Relaxed point defects in Ba4Ga2O7 (P21/c)

Each is one defect in a periodic cell, named by the atoms that it adds and removes. Nearby atoms may have rearranged, and its site needn't be the most stable one. Unless it was free, the lattice is the bulk crystal's, which may come from another functional.

One interstitial Cu atom (Ba48CuGa24O84, charge +1), relaxed in r2SCAN:
157
Lattice="1.1222 10.6834 -7.2065 1.1222 -10.6834 -7.2065 -17.7202 0 -0.026" pbc="T T T"
O -15.464 0.009 -14.429
Cu -6.6 -0.007 -14.419
O -1.01 0.324 -13.747
O -6.769 1.446 -13.32
Ga -2.651 0.65 -12.994
Ga -14.515 0.827 -12.972
Ga -8.48 0.723 -12.925
O -3.039 2.386 -12.576
Ba -11.425 -0.443 -12.297
O -9.546 2.05 -12.309
O 1.837 1.814 -12.171
O -0.68 -3.371 -12.132
Ba 0.627 -0.974 -12.118
O -14.124 -0.687 -11.961
O -6.96 -3.686 -11.79
Ba -5.595 -1.224 -11.766
O -8.411 -0.675 -11.734
O -2.963 -0.62 -11.694
Ba -5.353 2.774 -11.201
Ba -11.616 3.076 -11.139
Ba -0.062 3.034 -10.887
O -16.03 -5.335 -10.829
O -16.029 5.347 -10.827
Ba -14.265 -3.031 -10.739
O -4.536 -5.343 -10.626
O -4.529 5.318 -10.649
Ba -2.698 -3.057 -10.475
Ba -9.029 -2.803 -10.374
O -1.599 -5.631 -10.186
O -1.595 5.028 -10.194
O -11.485 0.672 -9.969
O -6.027 0.695 -9.683
O -0.231 0.692 -9.674
O -7.334 3.784 -9.735
O -13.659 -7.301 -9.5
Ga -8.94 -6.084 -9.481
O -16.151 -1.783 -9.46
Ba -14.957 0.971 -9.534
Ba -8.786 1.132 -9.464
O -13.677 3.385 -9.525
Ga -8.936 4.629 -9.453
Ga -15.079 -6.154 -9.369
Ga -3.203 -5.97 -9.362
Ga -15.089 4.533 -9.369
Ga -3.198 4.689 -9.374
Ba -2.948 0.425 -9.307
O -11.423 -2.378 -9.154
O -4.729 -1.904 -9.234
O -3.546 2.946 -8.95
O -3.538 -7.712 -8.921
O -10.177 -7.271 -8.802
Ba -11.943 -4.925 -8.727
Ga 0.189 -0.811 -8.658
Ga -11.729 -0.636 -8.692
O -10.171 3.45 -8.749
Ba -11.938 5.783 -8.723
O 1.26 -7.119 -8.562
O 1.25 3.563 -8.565
Ba 0.065 -4.372 -8.486
Ba -6.133 -4.217 -8.468
O -1.228 -1.959 -8.513
Ga -5.965 -0.729 -8.488
Ba 0.052 6.325 -8.502
Ba -6.12 6.368 -8.52
O -1.246 8.744 -8.506
O -14.666 -4.645 -8.363
O -14.675 6.038 -8.356
O -8.901 -4.659 -8.29
O -8.889 6.082 -8.285
O -7.507 -1.655 -8.167
O -3.452 -4.696 -8.056
O -3.46 5.964 -8.068
O -13.313 -0.297 -7.834
Ba -5.863 -8.07 -7.669
Ba -12.194 2.294 -7.556
Ba -5.895 2.57 -7.608
Ba -12.137 -8.398 -7.531
O -10.379 -0.024 -7.437
Ba -0.626 -8.365 -7.27
Ba -0.641 2.322 -7.279
O -4.957 -10.632 -7.217
O -16.596 0.006 -7.223
Ba -14.826 8.373 -7.15
O -10.477 10.645 -7.236
Ba -14.829 -2.306 -7.148
O -5.094 0.027 -6.982
Ba -3.268 -2.288 -6.872
Ba -3.322 8.406 -6.896
Ba -9.567 -2.562 -6.82
Ba -9.601 8.077 -6.761
O -2.152 0.306 -6.603
O -12.006 -5.954 -6.358
O -12.021 4.699 -6.372
O -7.968 1.667 -6.279
O -6.576 -6.072 -6.143
O -0.791 -6.031 -6.065
O -6.572 4.664 -6.143
O -0.795 4.661 -6.066
Ba -9.334 4.222 -5.969
O -14.207 -8.728 -5.917
Ba -15.512 -6.312 -5.926
Ba -9.343 -6.35 -5.903
O -16.708 -3.561 -5.863
Ga -9.502 0.737 -5.936
O -14.24 1.969 -5.918
Ba -15.531 4.384 -5.943
O -16.722 7.138 -5.865
Ga -15.659 0.827 -5.763
Ba -3.527 -5.775 -5.704
O -5.293 -3.439 -5.676
Ga -3.732 0.644 -5.74
Ba -3.521 4.932 -5.701
O -5.289 7.274 -5.632
O -11.917 -2.937 -5.475
O -11.931 7.718 -5.517
O -4.044 2.386 -5.279
O -10.737 1.91 -5.188
Ga -12.268 -4.68 -5.052
Ga -0.369 -4.526 -5.056
Ba -12.518 -0.416 -5.125
Ga -12.267 5.977 -5.07
Ga -0.378 6.168 -5.058
Ga -6.528 -4.619 -4.975
O 0.682 1.799 -4.964
Ga -6.529 6.089 -4.954
O -1.778 -3.376 -4.9
Ba -6.673 -1.127 -4.95
Ba -0.518 -0.954 -4.885
O -8.131 -3.775 -4.693
O -15.239 -0.677 -4.747
O -9.434 -0.688 -4.744
O -3.963 -0.663 -4.459
O -13.869 -5.02 -4.23
O -13.869 5.643 -4.242
Ba -6.439 2.811 -4.056
Ba -12.768 3.067 -3.955
O -10.935 -5.31 -3.778
O -10.93 5.351 -3.809
Ba -1.195 3.049 -3.683
Ba -15.403 -3.023 -3.539
Ba -3.84 -3.069 -3.286
Ba -10.111 -2.767 -3.225
O -12.514 0.629 -2.74
O -7.062 0.682 -2.7
Ba -9.875 1.227 -2.651
O -8.506 3.695 -2.635
O -1.328 0.7 -2.461
Ba -16.083 0.982 -2.309
O -17.293 -1.802 -2.247
O -5.911 -2.039 -2.134
Ba -4.028 0.452 -2.129
O -12.428 -2.376 -1.855
Ga -6.975 -0.715 -1.51
Ga -0.936 -0.811 -1.444
Ga -12.811 -0.641 -1.436
O -8.676 -1.461 -1.103
O -14.444 -0.311 -0.667

One interstitial Cu atom (Ba48CuGa24O84, charge +3), loosely relaxed in r2SCAN:
157
Lattice="1.1222 10.6834 -7.2065 1.1222 -10.6834 -7.2065 -17.7202 0 -0.026" pbc="T T T"
O -4.039 -0.082 -14.162
O -1.084 0.451 -13.873
O -6.868 1.642 -13.26
Ga -2.67 0.578 -12.959
Ga -8.419 0.723 -13.02
Ga -14.555 0.804 -13.002
Ba -11.388 -0.439 -12.306
O -9.663 1.899 -12.327
O 1.729 1.683 -12.184
O -3.185 2.171 -12.234
Ba 0.495 -0.878 -12.072
Ba -5.582 -1.12 -11.996
O -14.098 -0.696 -12.023
O -8.338 -0.714 -11.854
O -6.855 -3.644 -11.695
O -0.594 -3.642 -11.71
O -2.637 -0.783 -11.697
Ba -5.595 2.755 -11.127
Ba -11.667 3.059 -11.132
Ba -0.095 3.026 -10.942
Ba -14.129 -2.93 -10.77
O -4.279 -5.372 -10.681
O -4.634 5.337 -10.594
Ba -2.76 -3.035 -10.433
Ba -8.998 -2.785 -10.403
O -1.71 5.024 -10.233
O -11.567 0.677 -9.959
O -7.311 -6.906 -9.675
O -6.048 0.666 -9.663
O -0.251 0.754 -9.685
Ba -14.923 0.996 -9.567
O -7.434 3.719 -9.64
Ga -14.967 -6.19 -9.501
Ga -8.929 -6.082 -9.461
O -16.117 -1.643 -9.504
Ba -8.847 1.113 -9.529
O -13.693 3.414 -9.484
Ga -15.103 4.562 -9.542
O -13.491 -7.241 -9.414
Ba -2.988 0.519 -9.395
Ga -9.014 4.609 -9.445
Ga -3.397 -6.137 -9.259
Ga -3.279 4.715 -9.312
O -11.455 -2.348 -9.204
O -4.68 -1.893 -9.155
O -1.534 -5.894 -9.059
Ba 0.448 -4.033 -9.037
O -3.831 -7.812 -8.852
O -16.255 -7.338 -8.825
O -10.251 3.43 -8.755
O -10.141 -7.266 -8.734
Ba -11.919 -4.912 -8.695
Ga -11.744 -0.626 -8.671
O -3.609 3.028 -8.73
O 1.189 3.654 -8.728
Ba -11.984 5.776 -8.717
Ga 0.182 -0.727 -8.642
O -14.697 -4.627 -8.455
O -1.192 -1.934 -8.501
Ga -5.973 -0.748 -8.469
O -14.778 6.092 -8.525
Ba 0.022 6.278 -8.502
Ba -6.199 6.437 -8.437
O -8.942 -4.633 -8.283
Ba -6.264 -4.198 -8.35
O -8.982 6.037 -8.26
O -7.5 8.944 -8.266
O -7.495 -1.712 -8.149
O -3.46 6.043 -8.058
O -3.513 -4.834 -7.864
O -13.321 -0.285 -7.789
Ba -6.092 -8.228 -7.558
Ba -5.992 2.534 -7.552
Ba -12.131 -8.445 -7.519
Ba -12.211 2.278 -7.531
Ba -0.477 -8.387 -7.396
Cu -1.77 -5.16 -7.353
O -10.366 -0.01 -7.437
Ba -0.579 2.35 -7.319
O -16.566 0.083 -7.242
Ba -14.906 8.446 -7.213
Ba -14.817 -2.233 -7.106
Ba -3.326 -2.204 -6.869
O -5.167 0.02 -6.901
Ba -3.279 8.391 -6.876
O -0.13 -5.69 -6.769
Ba -9.614 -2.541 -6.807
Ba -9.533 8.132 -6.791
O -2.21 0.407 -6.722
O -12.206 4.708 -6.361
O -12.209 -6.003 -6.338
Ba -15.193 -6.287 -6.21
O -0.857 4.667 -6.162
O -6.68 -6.018 -6.065
O -7.966 1.629 -6.142
Ba -15.267 4.544 -6.133
O -6.603 4.654 -6.073
O -14.282 -8.715 -5.958
Ba -9.424 -6.454 -5.968
Ba -9.377 4.216 -6.003
O -16.746 7.139 -5.982
Ga -9.536 0.741 -5.878
O -14.309 2.096 -5.936
Ga -15.644 0.881 -5.756
Ba -3.559 4.843 -5.823
O -1.948 -4.304 -5.705
Ga -3.739 0.662 -5.736
O -5.357 -3.423 -5.618
O -11.988 -2.963 -5.552
O 0.847 -3.033 -5.605
O -5.222 7.23 -5.632
O -11.876 7.714 -5.496
Ba -4.01 -6.011 -5.436
Ga -0.113 -4.508 -5.271
O -10.757 1.931 -5.18
Ba -12.47 -0.409 -5.091
O -4.095 2.335 -5.082
Ga -0.285 6.093 -5.14
Ga -12.319 -4.684 -5.037
Ga -12.242 5.991 -5.033
Ga -6.652 -4.548 -4.906
Ba -6.757 -1.084 -4.859
Ba -0.549 -0.77 -4.9
O 0.598 1.681 -4.91
Ga -6.485 6.095 -4.925
O -15.142 -0.593 -4.764
O -9.503 -0.689 -4.693
O -8.188 -3.642 -4.641
O -3.731 -0.747 -4.516
O -13.936 -4.976 -4.218
O -13.834 5.698 -4.167
Ba -6.585 2.754 -3.986
O 0.564 -5.512 -3.888
Ba -12.725 3.072 -3.934
O -10.96 -5.34 -3.81
O -16.981 5.246 -3.792
O -10.861 5.314 -3.842
Ba -1.159 3.075 -3.713
Ba -15.291 -2.865 -3.491
Ba -3.898 -3.062 -3.294
Ba -10.157 -2.773 -3.185
O -12.573 0.654 -2.73
O -7.173 0.638 -2.512
O -1.41 0.755 -2.462
O -17.328 -1.727 -2.362
Ba -9.926 1.084 -2.361
Ba -16.014 1.012 -2.319
Ba -4.112 0.439 -2.161
O -5.781 -1.918 -2.049
O -12.542 -2.376 -1.946
Ga -0.973 -0.789 -1.508
Ga -12.815 -0.646 -1.442
O -2.371 -1.964 -1.349
Ga -7.081 -0.799 -1.34
O -14.408 -0.312 -0.602
O -11.451 -0.034 -0.185
O 0.003 0.012 -0.058

One interstitial Cu atom (Ba48CuGa24O84, charge -1), relaxed in r2SCAN:
157
Lattice="1.1222 10.6834 -7.2065 1.1222 -10.6834 -7.2065 -17.7202 0 -0.026" pbc="T T T"
O -4.085 -0.018 -14.246
O -1.126 0.386 -13.923
O -6.857 1.704 -13.247
Ga -2.717 0.649 -13.055
Ga -8.418 0.78 -13.045
O -13.223 1.947 -13.045
Ga -14.58 0.724 -12.867
O -3.157 2.321 -12.489
O -9.691 1.923 -12.348
Ba -11.367 -0.508 -12.244
Ba -5.594 -1.037 -12.062
O -6.896 -3.564 -11.956
O -13.999 -0.795 -11.988
O 1.678 1.488 -11.988
O -8.353 -0.668 -11.889
O -2.795 -0.661 -11.763
Ba 0.091 -0.867 -11.55
Ba -5.42 2.853 -11.168
Ba -11.711 3.058 -11.083
Ba -14.383 -3.029 -10.801
Ba -0.042 3.003 -10.751
Ba -2.885 -3.127 -10.682
O 1.598 5.348 -10.72
O -4.687 -5.314 -10.647
O -4.613 5.432 -10.603
Ba -8.908 -2.816 -10.465
O -1.727 -5.74 -10.379
O -1.665 5.013 -10.409
O -11.541 0.697 -9.936
O -6.039 0.705 -9.753
O -7.464 3.645 -9.744
Ba -8.808 1.13 -9.6
Ba -14.917 0.853 -9.525
Ga -8.996 4.594 -9.465
O -13.71 -7.305 -9.425
Ga -15.066 -6.098 -9.399
Ga -8.976 -6.092 -9.434
Ga -3.282 -5.97 -9.441
O -16.195 -1.742 -9.428
Ba -2.955 0.474 -9.385
O -0.279 0.692 -9.399
O -13.731 3.379 -9.433
Ga -3.209 4.748 -9.447
O -4.721 -1.883 -9.324
Ga -15.091 4.581 -9.35
O -11.237 -2.308 -9.203
O -1.396 -1.851 -9.194
O -3.75 -7.627 -8.853
Ba -0.004 -4.291 -8.858
O -3.68 3.085 -8.879
O -10.275 3.491 -8.711
Ba -11.948 5.883 -8.659
O -10.247 -7.184 -8.648
Ba -11.926 -4.809 -8.644
Ga -5.97 -0.744 -8.596
Ga -11.635 -0.618 -8.648
O 1.195 -6.89 -8.529
O 1.211 3.757 -8.457
Ba -0.095 6.223 -8.473
Ba -6.102 6.472 -8.462
O -14.591 -4.571 -8.447
Ba -6.11 -4.187 -8.447
O -14.605 6.117 -8.413
O -8.872 -4.63 -8.302
O -7.51 -1.689 -8.349
Ga 0.085 -0.952 -8.292
O -8.891 6.052 -8.326
O -3.349 -4.642 -8.165
O -3.175 6.065 -8.154
O -13.181 -0.35 -7.716
Ba -6.055 -8.152 -7.593
Ba -6.013 2.531 -7.609
Ba -12.223 -8.424 -7.468
O -10.258 0.042 -7.454
Ba -12.26 2.263 -7.48
O -16.173 0.385 -7.381
O -16.474 -10.611 -7.263
Ba -0.494 -8.424 -7.166
Ba -14.838 -2.234 -7.185
Ba -0.434 2.194 -7.188
Ba -14.907 8.425 -7.18
Ba -3.144 -2.258 -7.059
O -5.238 -0.05 -6.982
Ba -9.475 -2.504 -6.863
Ba -9.461 8.172 -6.867
Ba -3.19 8.419 -6.949
O -2.303 0.439 -6.723
Cu -0.05 -2.434 -6.469
O -12.306 -6.016 -6.317
O -12.248 4.674 -6.322
Ba -15.209 -6.189 -6.161
O -6.675 4.639 -6.184
O -6.598 -6.009 -6.139
O -8.003 1.729 -6.137
O -0.864 4.56 -6.054
Ba -9.366 -6.438 -5.977
O -16.643 -3.981 -5.981
Ba -9.394 4.219 -6.034
Ba -15.279 4.477 -6.035
O -16.653 6.908 -6.013
O -0.994 -6.257 -5.892
Ga -9.526 0.768 -5.862
Ba -3.516 4.795 -5.861
O -5.266 7.174 -5.877
Ba -3.578 -5.885 -5.848
Ga -3.876 0.659 -5.828
O -5.181 -3.431 -5.74
Ga -15.586 0.775 -5.692
O -14.208 1.995 -5.669
O -11.805 -3.033 -5.615
O -11.787 7.653 -5.595
O -4.322 2.341 -5.294
Ga -0.356 6.087 -5.151
Ga -0.4 -4.75 -5.066
O -10.793 1.895 -5.127
Ga -6.537 6.096 -5.058
Ga -12.268 -4.692 -5.021
Ga -6.472 -4.544 -5.006
O -1.538 -3.296 -5.021
Ba -12.475 -0.489 -5.024
Ga -12.237 5.985 -5.019
O -1.731 7.253 -4.9
O -8.01 -3.591 -4.755
Ba -6.675 -1.098 -4.847
O -15.104 -0.77 -4.753
O 0.654 1.534 -4.781
O -9.439 -0.675 -4.696
O -3.833 -0.613 -4.478
Ba -1.017 -0.613 -4.513
O -13.833 -4.916 -4.091
O -13.8 5.744 -4.089
Ba -6.6 2.833 -4.005
O -10.87 -5.381 -3.868
Ba -12.743 3.091 -3.842
O -10.844 5.303 -3.842
O -17.127 5.337 -3.679
Ba -15.612 -3.06 -3.612
Ba -1.1 3.093 -3.616
Ba -3.788 -3.046 -3.391
Ba -10.028 -2.829 -3.276
O -12.718 0.7 -2.698
O -7.147 0.677 -2.573
O -8.599 3.591 -2.497
Ba -15.867 0.845 -2.385
Ba -9.912 1.093 -2.417
O -17.271 -1.586 -2.281
O -1.472 0.823 -2.302
O -5.765 -1.89 -2.112
Ba -4.151 0.553 -2.127
O -12.303 -2.3 -1.975
O -2.315 -1.923 -1.42
Ga -7.062 -0.77 -1.413
Ga -0.944 -0.721 -1.36
Ga -12.752 -0.629 -1.42
O -8.607 -1.71 -1.18
O -14.314 -0.387 -0.501
O -11.367 0.056 -0.242

One interstitial Cu atom (Ba48CuGa24O84, atomic moments summing to 0.7 μB), loosely relaxed in r2SCAN:
157
Lattice="1.1222 10.6834 -7.2065 1.1222 -10.6834 -7.2065 -17.7202 0 -0.026" pbc="T T T"
O -4.043 -0.055 -14.159
O -1.085 0.385 -13.886
O -6.868 1.717 -13.265
O -13.19 1.975 -13.055
Ga -2.663 0.618 -12.978
Ga -8.41 0.772 -13.039
Ga -14.556 0.77 -12.929
O -3.125 2.282 -12.402
Ba -11.381 -0.485 -12.25
O -9.687 1.906 -12.323
O 1.715 1.569 -12.057
O -0.546 -3.423 -11.969
Ba -5.566 -1.094 -12.013
O -14.049 -0.752 -11.996
O -6.894 -3.589 -11.902
O -8.335 -0.676 -11.885
Ba 0.318 -0.839 -11.788
O -2.65 -0.711 -11.688
Ba -5.441 2.832 -11.148
Ba -11.689 3.094 -11.101
Ba -14.322 -3.041 -10.846
Ba -0.08 2.997 -10.829
O -4.618 -5.324 -10.628
O -4.63 5.391 -10.561
Ba -2.77 -3.103 -10.516
Ba -8.935 -2.806 -10.456
O -1.671 5.028 -10.358
O -1.697 -5.759 -10.267
O -11.626 0.714 -9.932
O -7.419 -7.012 -9.653
O -6.06 0.712 -9.715
O -7.472 3.655 -9.741
O -0.328 0.618 -9.551
Ba -14.765 0.89 -9.622
Ba -8.811 1.151 -9.611
O -16.132 -1.719 -9.485
O -13.731 3.412 -9.462
Ga -9.001 4.611 -9.463
O -13.662 -7.345 -9.443
Ga -15.006 -6.139 -9.446
Ga -8.977 -6.089 -9.441
Ga -3.279 -5.985 -9.366
Ba -2.983 0.496 -9.354
Ga -15.115 4.592 -9.438
Ga -3.218 4.729 -9.399
O -4.686 -1.838 -9.316
O -11.274 -2.299 -9.209
Ba 0.144 -4.386 -8.893
O -3.631 3.04 -8.859
O -3.713 -7.664 -8.821
O -10.227 -7.224 -8.694
Ba -11.907 -4.826 -8.653
O -10.27 3.489 -8.722
Ba -11.982 5.875 -8.706
O 1.249 -6.956 -8.592
O -1.246 -2.085 -8.558
Ga -5.981 -0.744 -8.573
Ga -11.646 -0.609 -8.64
O 1.179 3.771 -8.554
O -14.597 -4.59 -8.491
Ba -6.161 -4.256 -8.482
O -14.673 6.142 -8.499
Ba -0.074 6.235 -8.48
Ga 0.254 -0.812 -8.437
Ba -6.113 6.466 -8.427
O -8.937 -4.638 -8.285
O -7.487 -1.74 -8.341
O -8.891 6.054 -8.307
O -7.472 8.965 -8.319
O -3.487 -4.666 -8.097
O -3.241 6.043 -8.1
O -13.197 -0.343 -7.708
Ba -6.022 -8.176 -7.555
Ba -6.009 2.542 -7.59
Ba -12.204 -8.417 -7.482
O -10.252 0.053 -7.466
O -16.212 0.397 -7.492
Ba -12.237 2.29 -7.49
O -16.498 -10.611 -7.274
Ba -0.496 2.268 -7.271
Ba -0.525 -8.387 -7.247
Ba -14.813 -2.263 -7.191
Ba -14.887 8.43 -7.198
O -5.243 -0.046 -6.954
Ba -3.357 -2.274 -6.938
Ba -3.192 8.388 -6.883
Ba -9.475 -2.501 -6.843
Ba -9.481 8.169 -6.841
Cu -0.261 -2.443 -6.715
O -2.292 0.449 -6.706
O -12.254 4.703 -6.352
O -12.286 -6.009 -6.322
Ba -15.241 -6.196 -6.154
O -16.759 -3.95 -6.184
O -6.625 4.676 -6.166
O -6.612 -6.021 -6.109
O -7.993 1.748 -6.106
Ba -15.259 4.498 -6.093
O -0.873 4.593 -6.087
Ba -9.367 -6.432 -5.966
O -1.065 -6.256 -5.954
Ba -9.373 4.246 -6.042
O -16.655 6.951 -6.026
Ga -9.518 0.777 -5.861
Ba -3.643 -5.886 -5.792
Ga -3.87 0.672 -5.805
Ga -15.618 0.779 -5.773
Ba -3.543 4.834 -5.771
O -14.254 2.008 -5.739
O -5.217 7.217 -5.721
O -5.258 -3.422 -5.627
O -11.822 -3.01 -5.626
O -11.828 7.681 -5.56
O -4.301 2.356 -5.275
Ga -0.452 -4.732 -5.176
Ga -0.327 6.089 -5.153
O -1.593 -3.282 -5.078
O -10.793 1.907 -5.147
Ga -12.281 -4.67 -5.039
Ba -12.486 -0.485 -5.044
Ga -12.238 5.99 -5.025
Ga -6.51 6.107 -4.994
Ga -6.529 -4.575 -4.948
O 0.608 1.539 -4.9
Ba -6.695 -1.108 -4.786
O -15.138 -0.756 -4.828
O -8.073 -3.636 -4.704
O -9.438 -0.663 -4.689
Ba -0.998 -0.647 -4.565
O -3.843 -0.619 -4.469
O -13.877 -4.877 -4.154
O -13.8 5.708 -4.099
Ba -6.587 2.833 -3.966
Ba -12.742 3.083 -3.872
O -10.838 5.302 -3.857
O -10.917 -5.355 -3.845
O -17.045 5.262 -3.755
O 0.524 -5.359 -3.682
Ba -15.676 -3.046 -3.709
Ba -1.103 3.065 -3.668
Ba -3.812 -3.055 -3.33
Ba -10.052 -2.81 -3.241
O -12.716 0.682 -2.714
O -7.146 0.678 -2.5
O -1.466 0.802 -2.353
Ba -15.861 0.858 -2.436
Ba -9.916 1.117 -2.38
O -17.269 -1.587 -2.298
O -5.761 -1.887 -2.056
Ba -4.152 0.525 -2.096
O -12.333 -2.313 -1.931
O -2.315 -1.926 -1.373
Ga -0.945 -0.724 -1.386
Ga -12.766 -0.627 -1.414
Ga -7.054 -0.771 -1.339
O -14.339 -0.35 -0.514
O -11.384 0.053 -0.232

One interstitial Cu atom (Ba48CuGa24O84, charge +2, atomic moments summing to 0.9 μB), relaxed in r2SCAN:
157
Lattice="1.1222 10.6834 -7.2065 1.1222 -10.6834 -7.2065 -17.7202 0 -0.026" pbc="T T T"
O -15.469 0.007 -14.433
O -4.419 -0.003 -14.211
O -1.268 0.301 -13.932
O -6.767 1.455 -13.271
Ga -2.81 0.638 -13.009
Ga -14.545 0.832 -12.965
Ga -8.472 0.76 -12.869
O -3.136 2.379 -12.628
O -9.631 2.028 -12.362
Ba -11.449 -0.461 -12.199
O 1.762 1.759 -12.178
O -0.668 -3.37 -12.133
Ba 0.583 -0.952 -12.119
O -14.131 -0.677 -11.951
O -6.955 -3.689 -11.788
Ba -5.603 -1.242 -11.743
O -8.451 -0.675 -11.744
O -2.968 -0.633 -11.704
Ba -5.379 2.78 -11.192
Ba -11.643 3.092 -11.13
Ba -0.044 3.057 -10.852
O -16.03 -5.337 -10.831
O -16.029 5.346 -10.825
Ba -14.282 -3.035 -10.745
O -4.544 -5.352 -10.62
O -4.538 5.325 -10.645
Ba -2.697 -3.074 -10.483
Ba -9.024 -2.807 -10.366
O -1.605 -5.644 -10.189
O -1.602 5.031 -10.203
O -11.525 0.711 -9.917
O -6.059 0.691 -9.689
O -0.241 0.697 -9.671
O -7.344 3.773 -9.727
O -13.67 -7.305 -9.501
Ga -8.941 -6.076 -9.483
O -16.153 -1.758 -9.487
Ba -14.949 0.959 -9.528
O -13.684 3.389 -9.517
Ga -8.939 4.628 -9.454
Ga -15.097 -6.166 -9.368
Ga -3.208 -5.978 -9.361
Ba -8.803 1.143 -9.403
Ga -15.081 4.548 -9.359
Ga -3.2 4.684 -9.379
Ba -2.945 0.428 -9.305
O -11.433 -2.353 -9.191
O -4.732 -1.903 -9.243
O -3.55 2.939 -8.967
O -3.556 -7.716 -8.914
O -10.179 -7.257 -8.804
Ba -11.951 -4.915 -8.737
Ga 0.188 -0.807 -8.66
Ga -11.746 -0.63 -8.667
O -10.179 3.457 -8.746
Ba -11.932 5.792 -8.72
O 1.242 -7.141 -8.564
Ba 0.054 -4.381 -8.492
Ba -6.13 -4.205 -8.455
O -1.223 -1.962 -8.523
Ga -5.964 -0.725 -8.494
O 1.256 3.586 -8.549
Ba -6.11 6.344 -8.508
Ba 0.05 6.303 -8.471
O -1.213 8.721 -8.507
O -14.685 -4.659 -8.357
O -14.663 6.064 -8.363
O -8.899 -4.652 -8.29
O -8.87 6.075 -8.283
O -3.45 -4.7 -8.057
O -7.491 -1.654 -8.116
O -3.457 5.946 -8.062
O -13.324 -0.303 -7.8
Ba -5.891 -8.01 -7.695
Ba -12.207 2.307 -7.553
Ba -5.884 2.571 -7.615
Ba -12.146 -8.367 -7.531
O -10.384 -0.035 -7.426
Ba -0.665 -8.384 -7.282
Ba -0.615 2.318 -7.271
Cu -7.739 -10.679 -7.216
Ba -14.843 -2.313 -7.151
O -16.589 0.005 -7.222
Ba -14.797 8.395 -7.144
O -5.077 0.042 -7.005
Ba -3.255 -2.299 -6.875
Ba -3.316 8.376 -6.895
Ba -9.577 -2.564 -6.816
Ba -9.575 8.017 -6.733
O -2.139 0.312 -6.623
O -12.008 -5.936 -6.367
O -12.015 4.708 -6.373
O -7.972 1.662 -6.315
O -6.595 -6.063 -6.148
O -0.797 -6.054 -6.059
O -6.566 4.659 -6.142
O -0.779 4.666 -6.072
Ba -15.513 -6.292 -5.957
Ba -9.333 4.215 -5.975
O -14.25 -8.711 -5.921
Ba -9.354 -6.333 -5.92
O -16.715 -3.579 -5.874
Ga -9.5 0.735 -5.937
O -14.236 1.973 -5.902
Ba -15.516 4.39 -5.935
O -16.704 7.15 -5.866
Ga -3.719 0.638 -5.758
Ga -15.643 0.816 -5.757
Ba -3.53 -5.782 -5.707
O -5.285 -3.445 -5.684
Ba -3.512 4.923 -5.692
O -5.285 7.265 -5.626
O -11.914 -2.929 -5.465
O -11.914 7.723 -5.518
O -10.731 1.912 -5.187
O -4.034 2.362 -5.24
Ga -12.265 -4.673 -5.051
Ga -0.377 -4.54 -5.059
Ba -12.515 -0.419 -5.122
Ga -12.26 5.986 -5.071
Ga -0.363 6.174 -5.063
Ga -6.524 -4.616 -4.977
Ba -6.66 -1.133 -5.025
Ga -6.525 6.083 -4.95
O -1.775 -3.38 -4.907
Ba -0.511 -0.952 -4.896
O 0.694 1.765 -4.934
O -8.12 -3.761 -4.704
O -15.216 -0.689 -4.749
O -9.405 -0.681 -4.742
O -3.944 -0.701 -4.508
O -13.862 -5.021 -4.225
O -13.86 5.651 -4.239
Ba -6.44 2.815 -4.063
Ba -12.765 3.082 -3.945
O -10.926 -5.313 -3.785
O -10.921 5.36 -3.813
Ba -1.181 3.045 -3.683
Ba -15.418 -3.047 -3.571
Ba -3.821 -3.082 -3.298
Ba -10.084 -2.77 -3.237
O -12.492 0.643 -2.722
O -7.018 0.685 -2.682
Ba -9.858 1.253 -2.691
O -8.51 3.698 -2.645
O -1.335 0.688 -2.475
Ba -16.047 0.962 -2.304
O -17.227 -1.747 -2.248
Ba -4.016 0.469 -2.225
O -5.836 -2.015 -2.065
O -12.325 -2.369 -1.801
Ga -6.995 -0.748 -1.553
Ga -0.919 -0.819 -1.46
Ga -12.648 -0.628 -1.419
O -8.698 -1.448 -1.155
O -14.188 -0.292 -0.492
O -11.035 0.014 -0.215
